Relaxed structures from a DFT study of a Ga dangling bond (backed by three N) near the interface of Al2O3 on Al0.25Ga0.75N(0001)

They can include metastable forms and reference structures, such as a clean host or a free molecule. Learned potentials proposed many of the starting structures, and made any amorphous part.

A periodic cell (Al71Ga56H3N75O79, charge +1), relaxed in HSE06:
284
Lattice="11.4785 0 0 -0.4415 11.47 0 -0.3357 -0.4538 23.5157" pbc="T T T"
N 3.487 0.889 0.018
N 5.574 3.182 0.052
N 2.527 4 0.12
N 10.948 4.795 0.12
N 7.84 5.497 0.078
N 0.798 10.095 0.069
N 0.352 1.685 0.213
N 8.721 2.401 0.166
N 4.707 6.293 0.21
N 6.916 8.598 0.194
N 6.532 0.167 0.331
N 1.731 7.085 0.286
N 10.037 7.847 0.333
N 3.944 9.334 0.256
N 9.11 10.925 0.336
Al 5.169 1.461 0.731
Ga 2.179 2.182 0.725
Ga 7.346 3.721 0.693
Ga 10.473 3.009 0.758
Ga 4.316 4.468 0.768
Ga 1.219 5.257 0.803
Ga 9.569 6.002 0.809
Ga 6.535 6.767 0.781
Al 3.483 7.578 0.848
Ga 2.562 10.628 0.759
Ga 10.952 11.341 0.813
Al 8.279 0.721 0.891
Ga 0.352 8.356 0.854
Ga 8.662 9.097 0.903
Al 5.66 9.84 0.866
N 5.166 1.395 2.683
N 2.148 2.172 2.705
N 10.509 2.972 2.717
N 7.394 3.727 2.7
N 4.31 4.493 2.732
N 6.518 6.801 2.742
N 3.394 7.564 2.738
N 2.546 10.672 2.725
N 8.237 0.685 2.775
N 1.235 5.304 2.761
N 9.607 6.016 2.769
N 0.388 8.31 2.799
N 8.72 9.094 2.825
N 5.655 9.895 2.758
N 10.941 11.373 2.761
Al 6.497 0.186 3.343
Al 3.436 0.933 3.335
Ga 5.632 3.197 3.318
Ga 2.544 3.978 3.342
Ga 4.747 6.286 3.349
Ga 3.861 9.369 3.344
Ga 0.361 1.7 3.353
Ga 8.73 2.478 3.359
Ga 10.946 4.75 3.378
Ga 7.827 5.506 3.355
Al 1.677 7.047 3.372
Ga 10.065 7.808 3.379
Ga 6.948 8.58 3.404
Ga 0.805 10.117 3.396
Ga 9.158 10.892 3.397
N 6.521 0.181 5.258
N 3.401 0.899 5.259
N 0.31 1.723 5.319
N 8.779 2.475 5.335
N 5.641 3.217 5.285
N 2.541 3.978 5.3
N 10.925 4.709 5.344
N 7.809 5.546 5.316
N 4.792 6.317 5.312
N 1.662 7.037 5.276
N 10.033 7.84 5.337
N 3.836 9.389 5.302
N 0.823 10.129 5.348
N 6.986 8.564 5.363
N 9.168 10.843 5.366
Ga 8.284 0.682 5.929
Ga 5.167 1.435 5.892
Ga 2.095 2.196 5.94
Al 10.508 2.962 5.942
Ga 7.409 3.74 5.911
Ga 4.315 4.511 5.884
Ga 1.222 5.256 5.944
Ga 9.604 6.027 5.916
Al 6.527 6.806 5.905
Ga 3.426 7.582 5.91
Ga 0.346 8.328 5.932
Al 8.733 9.081 5.926
Ga 5.627 9.863 5.904
Al 2.549 10.633 5.921
Ga -0.085 -0.078 5.956
N 4.269 4.498 7.83
N 6.533 6.81 7.799
N 8.755 9.094 7.834
N 2.568 10.609 7.827
N -0.053 -0.05 7.929
N 8.284 0.706 7.945
N 5.152 1.45 7.856
N 2.056 2.23 7.925
N 10.504 2.911 7.864
N 7.436 3.708 7.876
N 1.253 5.229 7.927
N 9.62 6.013 7.863
N 3.433 7.623 7.868
N 0.349 8.317 7.886
N 5.582 9.872 7.864
Al 8.759 2.484 8.43
Ga 5.621 3.244 8.432
Ga 4.756 6.3 8.411
Ga 6.96 8.614 8.436
Ga 6.462 0.181 8.465
Ga 3.385 0.924 8.508
Al 0.335 1.694 8.544
Al 2.573 3.973 8.476
Ga 10.915 4.729 8.501
Ga 7.843 5.534 8.463
Ga 1.682 7.055 8.503
Ga 10.066 7.786 8.505
Al 3.851 9.374 8.466
Ga 0.817 10.09 8.534
Ga 9.222 10.859 8.471
N 4.772 6.28 10.333
N 8.782 2.479 10.363
N 5.602 3.273 10.37
N 2.655 3.983 10.389
N 7.818 5.542 10.416
N 6.942 8.704 10.372
N 3.858 9.418 10.365
N 6.46 0.21 10.498
N 3.368 0.891 10.48
N 0.304 1.683 10.5
N 10.876 4.702 10.474
N 1.697 7.034 10.478
N 10.065 7.763 10.454
N 0.849 10.046 10.501
N 9.214 10.886 10.49
Ga 8.277 0.686 10.671
Ga 7.386 3.741 10.917
Ga 1.24 5.206 10.889
Ga 5.103 1.536 11.039
Al 4.381 4.567 10.989
Ga 6.503 6.866 10.962
Ga 3.497 7.596 10.973
Ga 8.743 9.082 11.017
Al 5.59 9.887 11
Ga 2.089 2.238 11.073
Al 10.483 2.946 11.057
Al 2.555 10.599 11.111
Ga -0.031 -0.173 11.201
Ga 9.545 6.012 11.183
Ga 0.345 8.255 11.151
O 7.331 3.326 12.724
O 1.163 4.997 12.715
O 6.617 7.349 12.72
O 5.343 9.907 12.734
O 4.73 2.026 12.843
O 4.746 4.757 12.755
O 3.894 7.482 12.77
O 9.076 8.948 12.827
O 10.401 2.988 12.869
O 2.59 10.775 12.904
O 1.879 2.438 12.987
O 9.008 6.093 13.015
O 0.243 7.868 13.047
O -0.243 10.724 12.99
Al 5.69 3.373 13.635
Al 8.171 7.632 13.57
Al 0.51 3.581 13.675
Al 5.34 8.289 13.704
Al 8.743 2.879 13.758
Al 4.007 6.044 13.797
Al 0.848 6.37 13.792
Al 4.157 10.72 13.836
Al 3.319 2.157 13.992
Al 10.589 9.175 13.96
Al 1.143 11.144 14.197
O 8.665 1.193 14.373
O -0.355 5.337 14.587
O 2.426 6.164 14.645
O 5.54 0.4 14.79
Al 9.346 5.699 14.817
O 6.982 8.556 14.752
O 4.183 3.502 14.856
O 5.124 6.776 14.909
O 4.257 9.297 14.869
O 3.101 0.676 14.989
O 0.438 0.794 15.042
O 9.609 7.597 14.986
O 6.754 2.894 15.056
O 9.045 3.941 15.072
O 0.746 9.635 15.119
O 9.492 10.192 15.1
Al 10.156 0.453 15.165
Al 7.059 1.057 15.38
O 0.863 3.349 15.396
O 7.532 5.843 15.531
Al 8.03 9.537 15.832
Al 6.524 7.236 16.014
Al 7.507 4.133 16.196
Al -0.105 4.736 16.33
Al 4.522 0.752 16.35
Al 2.368 6.349 16.418
O 7.302 11.029 16.359
Al 0.527 1.925 16.532
O 10.23 1.366 16.649
Al 4.35 3.849 16.601
Al 4.036 9.024 16.561
O 2.52 8.099 16.723
O 9.758 5.686 16.807
O 0.746 6.15 16.845
Al 0.99 9.101 16.774
Al 9.654 7.465 16.921
O 6.169 1.329 16.992
O 7.997 8.172 16.973
O 3.824 2.254 17.148
O 5.935 4.402 17.228
O 5.317 7.94 17.222
O 3.27 5.108 17.288
O 10.805 8.776 17.302
O 3.959 10.66 17.29
O -0.204 3.409 17.546
O 8.489 3.712 17.678
Al 7.173 0.282 17.898
Al 9.607 2.386 17.932
O 1.469 1.304 17.96
O 1.561 9.8 18.359
O 8.499 1.09 18.62
Al 9.085 5.243 18.567
Al 3.299 2.244 18.838
O 9.725 7.097 18.854
Al 5.064 7.584 18.948
Al 10.279 9.218 18.977
Al 1.513 -0.081 19.083
Al 5.894 4.549 19.056
O 5.904 10.711 19.065
O 2.111 3.581 19.215
Al 2.922 5.221 19.248
O 8.678 10.014 19.221
Al 4.08 10.571 19.208
O -0.642 10.927 19.178
Al 0.278 3.352 19.328
O 4.647 5.918 19.299
O 3.736 8.732 19.255
O 1.679 6.562 19.353
O 3.385 0.526 19.457
O 10.55 2.055 19.456
O 4.801 3.192 19.535
O 10.649 4.836 19.497
Al 1.937 8.368 19.527
Al 9.837 0.392 19.569
O 7.527 5.123 19.581
Al -0.188 6.57 19.698
Al 7.099 9.615 19.732
O 6.484 8.025 19.815
O 0.108 8.426 19.956
O 1.577 -0.345 21.013
O 6.708 2 21.235
O 0.54 3.517 21.215
O 3.039 5.037 21.173
O 3.975 10.531 21.182
O 9.28 0.531 21.293
O 2.04 8.59 21.345
O 3.404 2.201 21.421
Al 5.224 2.856 21.432
O 5.785 4.68 21.43
Al 3.172 0.373 21.546
O 8.927 3.766 21.482
Al 7.583 5.047 21.52
O 10.8 6.283 21.459
O 7.223 9.682 21.503
O 8.006 6.845 21.613
O 4.812 7.558 21.602
O 10.014 9.198 21.631
Al 0.467 9.522 21.63
Al 2.233 3.552 21.748
Al 10.587 4.46 21.712
Al 8.323 2.04 21.784
Al 6.614 7.996 21.759
Al 4.46 5.812 21.857
Al 3.662 8.925 21.902
Al 9.619 7.46 22.02
Al 8.738 10.396 22.03
H 0.008 1.209 22.709
H 6.229 -0.306 22.822
H 1.366 6.656 22.783

A periodic cell (Al71Ga56H3N75O79, net moment 1 μB), relaxed in HSE06:
284
Lattice="11.4785 0 0 -0.4415 11.47 0 -0.3357 -0.4538 23.5157" pbc="T T T"
N 3.487 0.887 0.015
N 5.573 3.181 0.045
N 2.526 3.999 0.118
N 10.948 4.795 0.115
N 7.84 5.496 0.072
N 0.798 10.093 0.065
N 0.354 1.683 0.206
N 8.721 2.399 0.158
N 4.707 6.292 0.207
N 6.917 8.595 0.188
N 6.532 0.165 0.322
N 1.732 7.084 0.284
N 10.038 7.845 0.327
N 3.943 9.332 0.253
N 9.111 10.923 0.328
Al 5.169 1.46 0.729
Ga 2.18 2.18 0.726
Ga 7.345 3.72 0.69
Ga 10.474 3.007 0.755
Ga 4.316 4.466 0.768
Ga 1.219 5.256 0.804
Ga 9.569 6.001 0.809
Ga 6.535 6.766 0.781
Al 3.483 7.577 0.849
Ga 2.562 10.626 0.76
Ga 10.952 11.341 0.809
Al 8.279 0.72 0.885
Ga 0.352 8.355 0.854
Ga 8.663 9.095 0.9
Al 5.661 9.838 0.863
N 5.166 1.396 2.675
N 2.149 2.171 2.702
N 10.511 2.972 2.709
N 7.393 3.728 2.69
N 4.31 4.493 2.728
N 6.518 6.801 2.738
N 3.394 7.564 2.736
N 5.655 9.893 2.75
N 2.547 10.671 2.722
N 8.237 0.684 2.763
N 1.235 5.305 2.759
N 9.608 6.016 2.765
N 0.388 8.31 2.796
N 8.72 9.093 2.817
N 10.943 11.373 2.753
Al 6.498 0.185 3.34
Al 3.438 0.933 3.338
Ga 5.633 3.196 3.321
Ga 2.545 3.978 3.345
Ga 3.864 9.37 3.349
Ga 0.361 1.7 3.356
Ga 8.73 2.478 3.355
Ga 10.945 4.749 3.381
Ga 7.827 5.505 3.357
Ga 4.748 6.286 3.352
Al 1.678 7.047 3.375
Ga 10.064 7.809 3.383
Ga 6.948 8.581 3.407
Ga 0.805 10.119 3.399
Ga 9.159 10.892 3.395
N 6.52 0.182 5.242
N 3.404 0.9 5.257
N 0.311 1.724 5.314
N 8.781 2.478 5.315
N 5.643 3.216 5.28
N 2.542 3.979 5.298
N 10.925 4.709 5.341
N 7.809 5.547 5.312
N 4.793 6.317 5.31
N 1.663 7.039 5.274
N 10.033 7.842 5.335
N 3.839 9.391 5.301
N 0.823 10.131 5.346
N 9.17 10.842 5.348
N 6.987 8.566 5.359
Ga 8.284 0.683 5.928
Ga 5.176 1.431 5.903
Ga 2.095 2.195 5.945
Al 10.503 2.96 5.947
Ga 7.413 3.736 5.916
Ga 4.318 4.509 5.889
Ga 1.222 5.256 5.948
Ga 9.603 6.029 5.92
Al 6.529 6.809 5.909
Ga 3.428 7.585 5.915
Ga 0.346 8.331 5.937
Al 8.734 9.09 5.934
Ga 5.631 9.873 5.917
Al 2.55 10.635 5.926
Ga 11.386 -0.078 5.965
N 4.271 4.5 7.83
N 6.535 6.811 7.797
N 8.755 9.106 7.832
N 2.568 10.611 7.827
N -0.059 -0.047 7.925
N 8.287 0.711 7.89
N 5.165 1.447 7.857
N 2.061 2.231 7.923
N 10.501 2.909 7.859
N 7.439 3.704 7.87
N 1.253 5.231 7.925
N 9.621 6.017 7.862
N 3.435 7.628 7.868
N 0.35 8.32 7.886
N 5.589 9.884 7.867
Ga 5.628 3.24 8.438
Ga 4.76 6.302 8.412
Ga 6.963 8.622 8.438
Ga 6.508 0.199 8.515
Ga 3.399 0.926 8.511
Al 0.333 1.694 8.543
Al 8.751 2.454 8.462
Al 2.574 3.974 8.476
Ga 10.909 4.723 8.503
Ga 7.844 5.528 8.464
Ga 1.682 7.058 8.505
Ga 10.06 7.798 8.505
Al 3.86 9.384 8.47
Ga 0.81 10.099 8.537
Ga 9.193 10.894 8.512
N 8.781 2.491 10.348
N 4.772 6.282 10.332
N 5.604 3.276 10.373
N 2.654 3.986 10.387
N 7.815 5.545 10.411
N 6.943 8.701 10.373
N 3.859 9.418 10.367
N 6.467 0.213 10.489
N 3.37 0.897 10.481
N 0.308 1.687 10.494
N 10.883 4.705 10.473
N 1.698 7.035 10.479
N 10.066 7.763 10.453
N 0.855 10.049 10.502
N 9.218 10.888 10.47
Ga 7.403 3.727 10.911
Ga 1.239 5.207 10.888
Ga 5.125 1.522 11.032
Al 10.465 2.939 11.042
Al 4.384 4.566 10.984
Ga 6.507 6.869 10.954
Ga 3.5 7.601 10.97
Ga 8.75 9.107 11.005
Al 5.601 9.908 10.989
Ga 8.294 0.706 11.132
Ga 2.088 2.237 11.064
Ga 0.344 8.26 11.143
Al 2.558 10.606 11.109
Ga -0.053 -0.177 11.187
Ga 9.543 6.011 11.168
O 7.331 3.384 12.743
O 1.165 4.998 12.719
O 6.613 7.338 12.721
O 5.343 9.89 12.729
O 4.738 2.03 12.845
O 4.731 4.761 12.75
O 3.884 7.476 12.773
O 9.079 8.949 12.824
O 10.416 2.995 12.864
O 2.599 10.786 12.908
O 1.882 2.436 12.985
O 9.013 6.101 13.006
O 0.242 7.874 13.048
O -0.232 10.722 12.989
Al 5.691 3.387 13.625
Al 8.171 7.635 13.556
Al 8.757 2.854 13.724
Al 0.519 3.57 13.664
Al 5.336 8.279 13.692
Al 3.994 6.037 13.798
Al 0.839 6.373 13.786
Al 4.172 10.711 13.824
Al 10.587 9.189 13.941
Al 3.326 2.162 13.983
Al 1.146 11.153 14.191
O 8.67 1.226 14.481
O -0.36 5.351 14.597
O 2.413 6.169 14.652
O 6.977 8.549 14.75
O 5.535 0.39 14.799
O 4.16 3.524 14.849
Al 9.336 5.691 14.797
O 5.114 6.768 14.91
O 4.253 9.291 14.865
O 3.092 0.695 14.999
O 0.435 0.798 15.045
O 9.03 3.935 15.048
O 9.598 7.59 14.988
O 6.707 2.896 15.071
O 0.758 9.647 15.124
O 9.492 10.188 15.106
Al 10.157 0.448 15.196
Al 7.049 1.065 15.391
O 0.85 3.35 15.395
O 7.528 5.838 15.532
Al 8.025 9.531 15.826
Al 6.519 7.23 16.005
Al 7.504 4.124 16.179
Al 4.514 0.748 16.344
Al -0.113 4.733 16.326
Al 2.359 6.342 16.423
O 7.287 11.01 16.372
Al 0.535 1.922 16.535
Al 4.354 3.852 16.591
Al 4.033 9.019 16.554
O 10.265 1.321 16.703
O 2.516 8.093 16.731
O 9.751 5.68 16.813
Al 0.992 9.105 16.772
O 0.745 6.131 16.874
Al 9.649 7.461 16.906
O 6.16 1.32 17.005
O 7.993 8.169 16.975
O 3.826 2.257 17.143
O 5.934 4.405 17.229
O 5.314 7.937 17.22
O 3.272 5.107 17.291
O 10.809 8.767 17.298
O 3.951 10.653 17.289
O -0.208 3.403 17.547
O 8.488 3.7 17.668
Al 7.169 0.273 17.9
Al 9.607 2.378 17.935
O 1.485 1.311 17.973
O 1.563 9.8 18.361
O 8.492 1.086 18.627
Al 9.082 5.236 18.556
Al 3.285 2.238 18.824
O 9.725 7.103 18.856
Al 5.063 7.581 18.943
Al 5.891 4.544 19.05
Al 10.277 9.204 18.97
Al 1.514 -0.085 19.088
O 5.901 10.703 19.069
O 2.106 3.582 19.215
Al 2.924 5.216 19.244
O 8.68 10.009 19.22
Al 4.078 10.567 19.203
O -0.641 10.919 19.175
Al 0.274 3.352 19.327
O 4.648 5.916 19.302
O 3.737 8.728 19.258
O 1.682 6.559 19.359
O 3.389 0.524 19.46
O 10.548 2.053 19.464
O 4.792 3.193 19.535
O 10.643 4.834 19.495
Al 1.938 8.364 19.525
Al 9.837 0.385 19.563
O 7.527 5.116 19.577
Al -0.188 6.567 19.69
Al 7.1 9.606 19.726
O 6.483 8.017 19.812
O 0.111 8.423 19.954
O 1.576 -0.347 21.013
O 6.707 2.001 21.23
O 0.539 3.518 21.214
O 3.04 5.033 21.173
O 3.975 10.529 21.182
O 9.279 0.525 21.288
O 2.04 8.588 21.344
O 3.401 2.198 21.423
Al 5.221 2.856 21.427
O 5.786 4.679 21.428
Al 3.174 0.371 21.545
O 8.927 3.763 21.479
Al 7.583 5.043 21.516
O 10.803 6.282 21.454
O 7.224 9.676 21.497
O 8.008 6.842 21.608
O 4.812 7.556 21.6
O 10.015 9.194 21.626
Al 0.467 9.519 21.627
Al 2.232 3.55 21.748
Al 10.586 4.459 21.71
Al 8.323 2.037 21.778
Al 6.614 7.992 21.757
Al 4.46 5.81 21.854
Al 3.662 8.923 21.901
Al 9.62 7.456 22.016
Al 8.738 10.392 22.024
H 0.012 1.208 22.702
H 6.226 -0.308 22.814
H 1.366 6.654 22.781

A periodic cell (Al71Ga56H3N75O79, charge -1), relaxed in HSE06:
284
Lattice="11.4785 0 0 -0.4415 11.47 0 -0.3357 -0.4538 23.5157" pbc="T T T"
N 3.488 0.885 0.013
N 5.573 3.179 0.042
N 2.526 3.998 0.115
N 10.948 4.794 0.109
N 7.841 5.494 0.068
N 0.799 10.092 0.061
N 0.355 1.682 0.2
N 8.722 2.396 0.151
N 4.707 6.29 0.204
N 6.918 8.593 0.184
N 6.532 0.164 0.315
N 1.732 7.083 0.28
N 10.039 7.843 0.321
N 3.943 9.329 0.25
N 9.111 10.921 0.323
Al 5.17 1.459 0.727
Ga 2.181 2.179 0.725
Ga 7.346 3.719 0.687
Ga 10.474 3.007 0.751
Ga 4.316 4.465 0.766
Ga 1.219 5.255 0.801
Ga 9.57 6 0.806
Ga 6.536 6.763 0.78
Al 3.484 7.575 0.848
Ga 2.563 10.625 0.76
Ga 10.953 11.34 0.807
Al 8.28 0.718 0.88
Ga 0.352 8.355 0.853
Ga 8.664 9.092 0.897
Al 5.661 9.836 0.86
N 5.167 1.397 2.669
N 2.151 2.174 2.698
N 10.513 2.975 2.701
N 7.394 3.731 2.684
N 4.311 4.496 2.723
N 6.519 6.805 2.733
N 3.395 7.567 2.733
N 5.656 9.896 2.744
N 2.548 10.674 2.719
N 10.945 11.375 2.747
N 8.238 0.686 2.755
N 1.236 5.309 2.753
N 9.609 6.02 2.759
N 0.389 8.314 2.792
N 8.721 9.095 2.811
Al 6.5 0.189 3.34
Al 3.441 0.937 3.34
Ga 5.634 3.198 3.319
Ga 2.546 3.982 3.345
Ga 0.362 1.702 3.355
Ga 8.731 2.48 3.353
Ga 10.946 4.753 3.379
Ga 7.828 5.509 3.356
Ga 4.749 6.289 3.353
Al 1.679 7.052 3.375
Ga 10.064 7.813 3.385
Ga 6.95 8.586 3.408
Ga 3.866 9.374 3.352
Ga 0.806 10.123 3.401
Ga 9.159 10.895 3.396
N 6.523 0.19 5.236
N 3.407 0.906 5.254
N 0.314 1.73 5.307
N 8.783 2.486 5.305
N 5.642 3.221 5.272
N 2.543 3.986 5.293
N 10.927 4.718 5.333
N 7.811 5.556 5.304
N 4.794 6.325 5.306
N 1.665 7.047 5.271
N 10.035 7.851 5.332
N 3.842 9.4 5.3
N 0.825 10.139 5.343
N 9.172 10.85 5.341
N 6.988 8.576 5.354
Ga 8.286 0.692 5.938
Ga 5.181 1.436 5.912
Ga 2.098 2.201 5.948
Al 10.504 2.968 5.944
Ga 7.414 3.743 5.913
Ga 4.321 4.515 5.891
Ga 9.605 6.038 5.923
Al 6.531 6.819 5.91
Ga 3.43 7.595 5.918
Ga 0.348 8.34 5.942
Al 8.735 9.102 5.941
Ga 5.635 9.886 5.928
Al 2.552 10.644 5.931
Ga 11.385 -0.07 5.973
Ga 1.223 5.264 5.95
N 10.508 2.92 7.843
N 4.272 4.512 7.827
N 6.536 6.824 7.792
N 8.756 9.123 7.83
N 2.572 10.623 7.828
N -0.058 -0.035 7.922
N 8.291 0.728 7.882
N 5.172 1.457 7.857
N 2.066 2.241 7.918
N 7.434 3.719 7.851
N 1.257 5.244 7.918
N 9.623 6.029 7.858
N 3.438 7.642 7.867
N 0.352 8.333 7.886
N 5.595 9.9 7.87
Ga 5.633 3.249 8.443
Ga 4.763 6.315 8.412
Ga 6.967 8.637 8.444
Ga 3.408 0.938 8.519
Al 0.333 1.705 8.542
Al 8.751 2.472 8.474
Al 2.575 3.986 8.476
Ga 10.91 4.729 8.505
Ga 7.844 5.534 8.463
Ga 1.684 7.07 8.508
Ga 10.057 7.815 8.509
Al 3.867 9.4 8.478
Ga 0.81 10.116 8.545
Ga 9.185 10.92 8.549
Ga 6.528 0.22 8.562
N 8.792 2.565 10.316
N 4.772 6.296 10.329
N 5.603 3.29 10.373
N 2.654 3.999 10.381
N 7.811 5.567 10.4
N 6.946 8.712 10.375
N 3.863 9.428 10.374
N 6.467 0.228 10.506
N 3.371 0.913 10.485
N 0.312 1.701 10.484
N 10.9 4.725 10.467
N 1.702 7.049 10.479
N 10.069 7.776 10.453
N 0.863 10.063 10.508
N 9.225 10.902 10.476
Ga 7.412 3.737 10.915
Ga 1.244 5.221 10.89
Ga 6.512 6.884 10.948
Ga 5.143 1.525 11.038
Al 10.456 2.951 11.03
Al 4.384 4.577 10.976
Ga 3.504 7.614 10.974
Ga 8.755 9.139 11.004
Al 5.615 9.936 10.99
Ga 2.086 2.248 11.059
Ga 9.545 6.018 11.146
Ga 0.344 8.275 11.139
Al 2.564 10.622 11.112
Ga -0.067 -0.165 11.187
Ga 8.33 0.774 11.442
O 4.705 4.768 12.741
O 1.183 5.011 12.723
O 6.615 7.326 12.723
O 5.351 9.868 12.731
O 7.308 3.469 12.761
O 3.876 7.468 12.779
O 9.081 8.952 12.829
O 4.734 2.04 12.856
O 10.447 3.014 12.852
O 2.613 10.797 12.917
O 1.881 2.442 12.984
O 9.025 6.109 12.983
O -0.217 10.719 12.993
O 0.242 7.884 13.052
Al 8.178 7.629 13.549
Al 8.754 2.75 13.639
Al 5.684 3.409 13.613
Al 0.521 3.575 13.66
Al 5.337 8.257 13.687
Al 3.971 6.024 13.802
Al 0.828 6.378 13.786
Al 4.188 10.689 13.815
Al 10.586 9.203 13.927
Al 3.323 2.177 13.983
Al 1.148 11.166 14.195
O -0.362 5.341 14.595
O 8.67 1.246 14.65
Al 9.321 5.646 14.75
O 2.395 6.182 14.667
O 5.517 0.368 14.815
O 4.121 3.566 14.842
O 6.974 8.528 14.753
O 5.106 6.748 14.911
O 4.249 9.272 14.863
O 3.068 0.726 15.018
O 8.997 3.893 14.976
O 9.593 7.562 14.984
O 0.425 0.797 15.055
O 6.634 2.881 15.086
O 0.774 9.661 15.136
O 9.492 10.168 15.126
Al 10.155 0.429 15.255
Al 7.024 1.062 15.414
O 0.848 3.345 15.4
O 7.527 5.815 15.515
Al 8.015 9.508 15.833
Al 6.518 7.203 15.996
Al 7.51 4.093 16.136
Al 4.496 0.739 16.343
Al -0.12 4.718 16.322
Al 2.345 6.333 16.434
O 7.255 10.961 16.401
Al 0.55 1.912 16.543
Al 4.032 9.006 16.549
Al 4.358 3.856 16.579
O 2.511 8.083 16.749
O 10.321 1.244 16.792
O 9.744 5.646 16.807
Al 0.995 9.107 16.774
O 0.735 6.108 16.897
Al 9.652 7.433 16.88
O 6.142 1.298 17.027
O 7.994 8.137 16.976
O 3.826 2.263 17.137
O 5.935 4.407 17.224
O 5.312 7.923 17.218
O 3.271 5.105 17.301
O 10.815 8.743 17.292
O 3.938 10.639 17.292
O -0.213 3.387 17.548
O 8.485 3.67 17.645
Al 7.159 0.252 17.91
Al 9.606 2.355 17.938
O 1.508 1.319 18
O 1.562 9.796 18.37
Al 9.078 5.212 18.538
O 8.479 1.074 18.638
Al 3.265 2.226 18.808
O 9.728 7.084 18.846
Al 5.063 7.57 18.939
Al 5.89 4.532 19.035
Al 10.277 9.185 18.957
Al 1.514 -0.094 19.1
O 5.894 10.684 19.082
O 2.101 3.578 19.221
Al 2.927 5.207 19.241
O 8.682 9.992 19.214
Al 4.074 10.555 19.201
O -0.639 10.903 19.18
Al 0.27 3.339 19.327
O 4.651 5.908 19.308
O 3.736 8.716 19.266
O 1.684 6.549 19.365
O 3.395 0.517 19.468
O 10.541 2.043 19.478
O 4.785 3.189 19.535
O 10.637 4.817 19.498
Al 1.936 8.352 19.524
Al 9.836 0.37 19.555
O 7.529 5.095 19.569
Al -0.19 6.552 19.678
Al 7.103 9.588 19.721
O 6.483 8.001 19.811
O 0.108 8.41 19.95
O 1.576 -0.351 21.017
O 6.705 1.994 21.228
O 0.538 3.507 21.216
O 3.041 5.028 21.174
O 3.973 10.52 21.186
O 9.277 0.514 21.284
O 2.037 8.582 21.343
O 3.4 2.193 21.427
Al 5.218 2.852 21.417
O 5.787 4.673 21.431
O 10.804 6.274 21.447
Al 3.177 0.367 21.544
O 8.925 3.755 21.477
Al 7.583 5.035 21.509
O 7.228 9.663 21.492
O 8.009 6.833 21.602
O 4.812 7.551 21.602
O 10.017 9.187 21.625
Al 0.465 9.512 21.625
Al 2.232 3.545 21.745
Al 10.584 4.453 21.702
Al 8.323 2.028 21.771
Al 6.615 7.982 21.755
Al 4.462 5.804 21.851
Al 3.66 8.915 21.899
Al 9.622 7.448 22.01
Al 8.739 10.383 22.021
H 0.014 1.208 22.697
H 6.224 -0.309 22.807
H 1.367 6.655 22.777
